Relaxed crystal structures

Mn2Fe3Si3 (Cmcm), relaxed in r2SCAN:
{"group": "Cmcm", "cell": {"a": 11.675, "b": 6.978, "c": 4.675}, "sites": [["Fe", "4c", 0, 0.2536, 0.25], ["Mn", "8g", 0.1148, 0.8838, 0.25], ["Fe", "8e", 0.328, 0, 0], ["Si", "4c", 0, 0.5923, 0.25], ["Si", "8g", 0.3024, 0.7041, 0.25]]}

Fe2MnGa (P21/m), relaxed in r2SCAN:
{"group": "P2_1/m", "cell": {"a": 5.099, "b": 4.185, "c": 5.605, "beta": 121.91}, "sites": [["Ga", "2e", 0.3101, 0.25, 0.6577], ["Mn", "2e", 0.7912, 0.25, 0.6348], ["Fe", "2e", 0.2728, 0.25, 0.1276], ["Fe", "2e", 0.7884, 0.25, 0.1378]]}

Mn6Fe4Ge3Si3 (P-62m), relaxed in r2SCAN:
{"group": "P-62m", "cell": {"a": 7.051, "c": 4.794}, "sites": [["Mn", "3f", 0.239, 0, 0], ["Mn", "3g", 0.7595, 0, 0.5], ["Si", "3f", 0.6025, 0, 0], ["Ge", "3g", 0.3993, 0, 0.5], ["Fe", "4h", "1/3", "2/3", 0.2438]]}

Mn6Fe4Ge5Si (Amm2), relaxed in r2SCAN:
{"group": "Amm2", "cell": {"a": 4.861, "b": 12.392, "c": 7.131}, "sites": [["Mn", "2a", 0, 0, 0.243], ["Mn", "4d", 0, 0.1179, 0.8704], ["Si", "2a", 0, 0, 0.5986], ["Ge", "4d", 0, 0.3032, 0.6927], ["Mn", "2b", 0.5, 0, 0.7533], ["Mn", "4e", 0.5, 0.1202, 0.1188], ["Ge", "2b", 0.5, 0, 0.3941], ["Ge", "4e", 0.5, 0.3017, 0.3014], ["Fe", "8f", 0.2475, 0.336, -0.0004]]}

Mn6Fe4Ge5Si (Cm), relaxed in r2SCAN:
{"group": "Cm", "cell": {"a": 6.916, "b": 12.107, "c": 5.287, "beta": 91.3}, "sites": [["Mn", "2a", 0, 0, 0], ["Mn", "2a", 0.0143, 0, 0.5011], ["Mn", "4b", 0.0197, 0.3318, 0.4943], ["Mn", "4b", 0.0255, 0.3406, 0.9961], ["Fe", "4b", 0.1876, 0.1643, 0.7048], ["Fe", "4b", 0.3462, 0.3378, 0.2821], ["Ge", "2a", 0.3803, 0, 0.7186], ["Ge", "4b", 0.1961, 0.1559, 0.2278], ["Ge", "4b", 0.3459, 0.3383, 0.759], ["Si", "2a", 0.6603, 0, 0.2802]]}

Mn6Fe4Ge5Si (P1), relaxed in r2SCAN:
{"group": "P1", "cell": {"a": 4.857, "b": 7.102, "c": 7.142, "alpha": 59.89, "beta": 90.03, "gamma": 89.84}, "sites": [["Mn", "1a", 0, 0.757, 0], ["Fe", "1a", 0.0103, 0.2166, 0.7878], ["Mn", "1a", 0.0046, 0.001, 0.2296], ["Si", "1a", 0.0015, 0.3963, -0.0042], ["Ge", "1a", 0.0008, 0.5938, 0.4006], ["Ge", "1a", -0.001, -0.0001, 0.6021], ["Mn", "1a", 0.5066, 0.2433, -0.0063], ["Mn", "1a", 0.4975, -0.0005, 0.7512], ["Mn", "1a", 0.5014, 0.7563, 0.2349], ["Ge", "1a", 0.5035, 0.6025, -0.0051], ["Ge", "1a", 0.5069, -0.0055, 0.3906], ["Ge", "1a", 0.5092, 0.3929, 0.5984], ["Fe", "1a", 0.7558, 0.3306, 0.3214], ["Mn", "1a", 0.2518, 0.6611, 0.6668], ["Fe", "1a", 0.2529, 0.3298, 0.3236], ["Fe", "1a", 0.7548, 0.6595, 0.6703]]}
